Relaxed crystal structures

K2Zn3S4 (P-4m2), relaxed in r2SCAN:
{"group": "P-4m2", "cell": {"a": 3.999, "c": 12.302}, "sites": [["K", "2g", 0, 0.5, 0.4062], ["Zn", "1a", 0, 0, 0], ["Zn", "2f", 0.5, 0.5, 0.204], ["S", "2g", 0, 0.5, 0.1024], ["S", "2g", 0, 0.5, 0.685]]}

K2Be3S4 (Ibam), relaxed in r2SCAN:
{"group": "Ibam", "cell": {"a": 5.191, "b": 10.205, "c": 12.793}, "sites": [["K", "8j", 0.2337, 0.3776, 0], ["Be", "4a", 0, 0, 0.25], ["Be", "8g", 0, 0.2645, 0.25], ["S", "16k", 0.2264, 0.1317, 0.1587]]}

K2Be3S4 (P-4m2), relaxed in r2SCAN:
{"group": "P-4m2", "cell": {"a": 3.697, "c": 11.964}, "sites": [["K", "2g", 0, 0.5, 0.4009], ["Be", "1a", 0, 0, 0], ["Be", "2f", 0.5, 0.5, 0.1897], ["S", "2g", 0, 0.5, 0.0953], ["S", "2g", 0, 0.5, 0.7101]]}
